Relaxed point defects in MnCo3Si4 (R3)

Each is one defect in a periodic cell, named by the atoms that it adds and removes. Nearby atoms may have rearranged, and its site needn't be the most stable one. Unless it was free, the lattice is the bulk crystal's, which may come from another functional.

One Mn vacancy (Co27Mn8Si36, net moment 17 μB), relaxed in r2SCAN:
71
Lattice="3.1308 -5.4227 -7.6313 3.1308 5.4227 -7.6313 6.2615 0 7.6313" pbc="T T T"
Si 5.702 -1.482 -12.33
Si 7.825 0.256 -12.33
Si 5.258 1.226 -12.33
Co 7.121 -1.276 -10.527
Co 4.726 -0.106 -10.527
Co 6.937 1.383 -10.527
Si 5.272 -2.405 -9.795
Si 8.839 0.345 -9.795
Si 4.674 2.059 -9.795
Si 6.262 0 -8.817
Co 4.693 -3.767 -7.988
Co 6.933 -2.233 -7.973
Co 3.992 0.535 -7.973
Co 10.308 0.525 -7.988
Co 7.86 1.698 -7.973
Co 3.784 3.242 -7.988
Si 4.678 -1.573 -7.247
Si 8.415 -0.585 -7.247
Si 5.691 2.158 -7.247
Mn 6.262 0 -6.57
Si 6.236 -3.62 -6.277
Si 3.139 1.832 -6.277
Si 9.41 1.788 -6.277
Co 3.96 -3.134 -5.442
Co 7.857 -1.912 -5.44
Co 3.808 -0.425 -5.44
Co 10.126 -0.426 -5.442
Co 7.12 2.337 -5.44
Co 4.699 3.56 -5.442
Si 5.699 -1.468 -4.711
Si 7.814 0.247 -4.711
Si 5.272 1.221 -4.711
Mn 6.259 -3.608 -4.019
Mn 3.138 1.806 -4.019
Mn 9.387 1.802 -4.019
Si 3.139 -1.809 -3.737
Si 9.389 -1.8 -3.737
Si 6.256 3.609 -3.737
Co 7.12 -1.278 -2.891
Co 4.725 -0.104 -2.891
Co 6.939 1.383 -2.891
Si 7.825 -3.365 -2.168
Si 5.269 -2.396 -2.153
Si 2.566 0.329 -2.168
Si 8.833 0.339 -2.153
Si 4.683 2.057 -2.153
Si 8.394 3.036 -2.168
Mn 3.126 -1.813 -1.48
Mn 9.4 -1.809 -1.48
Mn 6.259 3.622 -1.48
Si 6.262 0 -1.183
Co 6.946 -2.24 -0.349
Co 3.98 0.527 -0.349
Co 7.859 1.713 -0.349
Si 8.838 -3.342 0.354
Si 4.673 -1.558 0.382
Si 2.079 -0.561 0.354
Si 8.405 -0.596 0.382
Si 5.706 2.154 0.382
Si 7.867 3.902 0.354
Mn 6.262 0 1.07
Co 7.853 -1.92 2.192
Co 3.803 -0.418 2.192
Co 7.129 2.338 2.192
Si 5.702 -1.468 2.927
Si 7.813 0.249 2.927
Si 5.27 1.219 2.927
Co 7.118 -1.272 4.75
Co 4.732 -0.105 4.75
Co 6.935 1.377 4.75
Si 6.262 0 6.567

One Co vacancy (Co26Mn9Si36, net moment 17.4 μB), relaxed in r2SCAN:
71
Lattice="3.1308 -5.4227 -7.6313 3.1308 5.4227 -7.6313 6.2615 0 7.6313" pbc="T T T"
Mn 6.252 -0.006 -14.182
Si 7.765 0.328 -12.37
Si 5.432 1.281 -12.402
Si 5.695 -1.47 -12.334
Co 7.109 -1.27 -10.525
Co 4.694 -0.062 -10.545
Co 6.902 1.389 -10.527
Si 5.27 -2.403 -9.804
Si 8.822 0.35 -9.811
Si 4.683 2.064 -9.762
Si 6.251 -0.001 -8.82
Co 4.732 -3.698 -7.988
Co 6.941 -2.233 -7.978
Co 3.992 0.539 -7.964
Co 10.258 0.523 -7.987
Co 7.858 1.706 -7.988
Co 3.808 3.201 -7.968
Si 4.684 -1.552 -7.252
Si 8.399 -0.586 -7.256
Si 5.707 2.157 -7.251
Mn 6.26 -0.004 -6.566
Si 6.223 -3.615 -6.274
Si 3.129 1.813 -6.263
Si 9.39 1.794 -6.283
Co 7.866 -1.913 -5.434
Co 3.821 -0.446 -5.432
Co 10.085 -0.39 -5.434
Co 7.118 2.334 -5.439
Co 4.721 3.529 -5.432
Si 5.692 -1.498 -4.712
Si 7.791 0.24 -4.725
Si 5.262 1.219 -4.711
Mn 6.263 -3.609 -4.037
Mn 3.132 1.809 -4.015
Mn 9.413 1.786 -4.027
Si 3.144 -1.889 -3.769
Si 9.401 -1.791 -3.729
Si 6.25 3.629 -3.733
Co 7.128 -1.29 -2.893
Co 4.734 -0.107 -2.898
Co 6.964 1.384 -2.892
Si 7.825 -3.374 -2.155
Si 5.266 -2.411 -2.186
Si 2.572 0.33 -2.177
Si 4.68 2.058 -2.168
Si 8.817 0.326 -2.111
Si 8.395 3.04 -2.146
Mn 3.133 -1.8 -1.484
Mn 9.399 -1.809 -1.467
Mn 6.253 3.614 -1.478
Si 6.265 -0.008 -1.186
Co 3.994 0.53 -0.353
Co 6.953 -2.242 -0.341
Co 7.855 1.7 -0.342
Si 4.685 -1.556 0.377
Si 2.131 -0.561 0.387
Si 8.42 -0.616 0.418
Si 5.698 2.139 0.389
Si 7.806 3.863 0.384
Si 8.851 -3.286 0.462
Mn 6.272 -0.006 1.067
Co 7.842 -1.962 2.216
Co 3.812 -0.422 2.193
Co 7.126 2.336 2.2
Si 5.69 -1.46 2.924
Si 7.83 0.234 2.919
Si 5.273 1.221 2.926
Co 7.115 -1.293 4.739
Co 4.724 -0.112 4.738
Co 6.937 1.379 4.73
Si 6.277 0.018 6.447

One Si vacancy (Co27Mn9Si35, net moment 21.9 μB), relaxed in r2SCAN:
71
Lattice="3.1308 -5.4227 -7.6313 3.1308 5.4227 -7.6313 6.2615 0 7.6313" pbc="T T T"
Mn 6.262 0 -14.203
Si 5.697 -1.467 -12.352
Si 7.815 0.244 -12.352
Si 5.274 1.223 -12.352
Co 7.151 -1.307 -10.573
Co 4.685 -0.117 -10.573
Co 6.949 1.424 -10.573
Si 5.291 -2.339 -9.773
Si 8.772 0.329 -9.773
Si 4.722 2.009 -9.773
Mn 6.262 0 -8.678
Co 4.728 -3.711 -7.986
Co 6.943 -2.26 -7.968
Co 3.964 0.54 -7.968
Co 10.242 0.527 -7.986
Co 7.878 1.72 -7.968
Co 3.815 3.184 -7.986
Si 4.756 -1.497 -7.285
Si 8.311 -0.556 -7.285
Si 5.719 2.052 -7.285
Si 6.267 -3.608 -6.273
Si 3.135 1.799 -6.273
Si 9.383 1.808 -6.273
Co 4.007 -3.08 -5.46
Co 10.056 -0.413 -5.46
Co 4.722 3.492 -5.46
Co 7.832 -1.87 -5.43
Co 3.857 -0.425 -5.43
Co 7.096 2.295 -5.43
Si 5.703 -1.48 -4.706
Si 7.822 0.256 -4.706
Si 5.26 1.223 -4.706
Mn 6.271 -3.615 -4.02
Mn 3.127 1.799 -4.02
Mn 9.388 1.815 -4.02
Si 3.129 -1.808 -3.74
Si 9.394 -1.809 -3.74
Si 6.262 3.617 -3.74
Co 7.125 -1.275 -2.897
Co 4.726 -0.11 -2.897
Co 6.935 1.385 -2.897
Si 7.814 -3.364 -2.155
Si 5.281 -2.394 -2.165
Si 2.572 0.338 -2.155
Si 8.825 0.347 -2.165
Si 4.679 2.046 -2.165
Si 8.399 3.026 -2.155
Mn 3.141 -1.81 -1.482
Mn 9.389 -1.798 -1.482
Mn 6.255 3.607 -1.482
Si 6.262 0 -1.184
Co 6.953 -2.218 -0.341
Co 3.996 0.51 -0.341
Co 7.836 1.707 -0.341
Si 8.843 -3.265 0.376
Si 4.679 -1.567 0.4
Si 2.144 -0.603 0.376
Si 8.41 -0.587 0.4
Si 5.696 2.154 0.4
Si 7.799 3.867 0.376
Mn 6.262 0 1.073
Co 7.847 -1.914 2.199
Co 3.812 -0.416 2.199
Co 7.126 2.329 2.199
Si 5.695 -1.466 2.934
Si 7.815 0.242 2.934
Si 5.276 1.224 2.934
Co 7.126 -1.296 4.747
Co 4.708 -0.101 4.747
Co 6.952 1.396 4.747
Si 6.262 0 6.44
